Relaxed surfaces of BaS4H2 (P21)

Miller indices refer to the conventional cell with roughly a = 20.7 Å, b = 6.8 Å, c = 4.2 Å, beta = 92.6°. A slab's termination, or an adsorbate's site, needn't be the most stable one. Unless it was free, the lattice is the bulk crystal's, which may come from another functional.

A (100) slab (4 Ba, 8 H and 16 S atoms), relaxed in r2SCAN+rVV10:
28
Lattice="4.172 0 0 0 6.7661 0 0 0 34.8383" pbc="T T F"
H 0.62 5.138 7.227
S 3.775 5.477 8.038
H 2.887 2.914 8.894
H 0.446 5.68 9.085
H 2.5 1.11 9.739
S 2.087 2.397 9.848
S 2.01 5.706 10.965
S 0.863 0.157 12.18
Ba 0.004 3.586 12.296
S 1.995 1.376 13.452
S 2.182 4.786 14.447
Ba 4.171 0.199 15.668
S 3.308 3.571 15.703
S 2.183 2.347 16.942
S 1.989 5.73 17.897
S 0.864 0.188 19.136
Ba 0.001 3.582 19.171
S 1.99 1.403 20.391
S 2.177 4.759 21.386
Ba 4.168 0.203 22.543
S 3.309 3.54 22.658
S 2.162 2.323 23.874
S 2.085 5.78 24.99
H 1.672 4.493 25.1
H 3.726 2.297 25.754
H 1.285 6.297 25.944
S 0.397 2.094 26.8
H 3.552 1.755 27.611

A (100) slab (4 Ba, 8 H and 16 S atoms), relaxed in r2SCAN+rVV10:
28
Lattice="4.172 0 0 0 6.7661 0 0 0 39.1803" pbc="T T F"
S 4.074 4.24 10.009
H 3.023 5.056 10.204
H 2.92 2.143 11.114
H 0.507 4.651 11.153
H 2.498 0.352 12.017
S 2.074 1.644 12.045
S 2.02 4.983 13.126
S 0.865 6.184 14.351
Ba 0.008 2.852 14.465
S 1.995 0.637 15.625
S 2.183 4.049 16.617
Ba 4.171 6.227 17.84
S 3.308 2.834 17.873
S 2.183 1.61 19.112
S 1.989 4.993 20.069
Ba 0.001 2.844 21.34
S 0.864 6.217 21.307
S 1.989 0.666 22.563
S 2.177 4.02 23.555
Ba 4.164 6.235 24.716
S 3.307 2.8 24.829
S 2.152 1.6 26.055
S 2.098 5.027 27.136
H 1.673 3.735 27.164
H 3.665 1.268 28.027
H 1.252 5.526 28.067
H 1.149 1.672 28.977
S 0.098 0.857 29.171

A (100) slab (8 Ba, 16 H and 32 S atoms), relaxed in r2SCAN+rVV10 with the first 30 atoms held:
56
Lattice="4.172 0 0 0 6.7661 0 0 0 55.0418" pbc="T T F"
S 2.178 1.998 16.958
S 1.994 5.381 17.88
S 0.849 6.623 19.122
Ba 4.171 3.253 19.165
S 1.993 1.089 20.386
S 2.176 4.428 21.377
Ba 4.156 6.65 22.502
S 3.339 3.183 22.644
S 2.167 1.968 23.874
S 1.994 5.486 24.884
H 1.592 4.174 24.967
H 3.369 2.358 25.933
H 1.397 5.873 26.064
H 3.457 4.153 26.68
S 4.082 2.974 26.938
S 0.196 6.357 28.104
H 0.821 0.77 28.362
H 2.881 2.49 28.978
H 0.909 5.741 29.109
H 2.686 0.791 30.075
S 2.284 2.102 30.157
S 2.111 5.351 31.168
S 0.939 6.566 32.398
Ba 0.122 3.267 32.54
S 2.102 1.045 33.664
S 2.285 4.472 34.656
S 3.429 3.24 35.919
Ba 0.107 6.636 35.876
S 2.284 1.998 37.162
S 2.1 5.381 38.084
H 0.619 4.814 7.216
S 3.775 5.14 8.034
H 2.895 2.579 8.897
H 0.448 5.339 9.079
H 2.516 0.772 9.735
S 2.093 2.056 9.845
S 2.007 5.357 10.969
S 0.862 6.577 12.181
Ba 0.001 3.242 12.301
S 1.993 1.031 13.453
S 2.178 4.435 14.453
S 3.301 3.221 15.714
Ba 4.167 6.624 15.667
S 0.977 6.605 39.328
Ba 0.11 3.241 39.375
S 2.099 1.052 40.589
S 2.285 4.414 41.589
Ba 0.105 6.625 42.741
S 3.416 3.194 42.861
S 2.27 1.974 44.073
S 2.185 5.439 45.196
H 1.762 4.155 45.307
H 3.83 1.956 45.963
H 1.382 5.962 46.145
S 0.503 1.756 47.008
H 3.659 1.431 47.826

A (100) slab (8 Ba, 16 H and 32 S atoms), relaxed in r2SCAN+rVV10 with the first 30 atoms held:
56
Lattice="4.172 0 0 0 6.7661 0 0 0 59.3838" pbc="T T F"
S 2.178 1.998 19.129
S 1.994 5.381 20.051
Ba 4.171 3.253 21.336
S 0.849 6.623 21.293
S 1.993 1.089 22.557
S 2.176 4.428 23.548
Ba 4.156 6.65 24.673
S 3.339 3.183 24.815
S 2.167 1.968 26.045
H 1.592 4.174 27.138
S 1.994 5.486 27.055
H 3.369 2.358 28.104
H 1.397 5.873 28.235
H 3.457 4.153 28.851
S 4.082 2.974 29.109
S 0.196 6.357 30.274
H 0.821 0.77 30.532
H 2.881 2.49 31.149
H 0.909 5.741 31.28
H 2.686 0.791 32.246
S 2.284 2.102 32.328
S 2.111 5.351 33.339
S 0.939 6.566 34.569
Ba 0.122 3.267 34.711
S 2.102 1.045 35.835
S 2.285 4.472 36.827
Ba 0.107 6.636 38.047
S 3.429 3.24 38.09
S 2.284 1.998 39.333
S 2.1 5.381 40.254
S 4.085 4.623 10.005
H 3.035 5.444 10.184
H 2.921 2.526 11.117
H 0.51 5.04 11.15
H 2.493 0.739 12.023
S 2.074 2.033 12.049
S 2.02 5.376 13.128
S 0.864 6.575 14.353
Ba 0.007 3.246 14.469
S 1.994 1.03 15.627
S 2.179 4.436 16.623
Ba 4.167 6.624 17.839
S 3.3 3.221 17.884
Ba 0.111 3.241 41.545
S 0.977 6.604 41.499
S 2.099 1.053 42.761
S 2.284 4.413 43.757
Ba 0.099 6.629 44.915
S 3.413 3.192 45.031
S 2.257 1.993 46.256
S 2.204 5.416 47.334
H 1.785 4.122 47.361
H 3.768 1.657 48.234
H 1.357 5.909 48.267
H 1.242 2.061 49.2
S 0.193 1.24 49.379
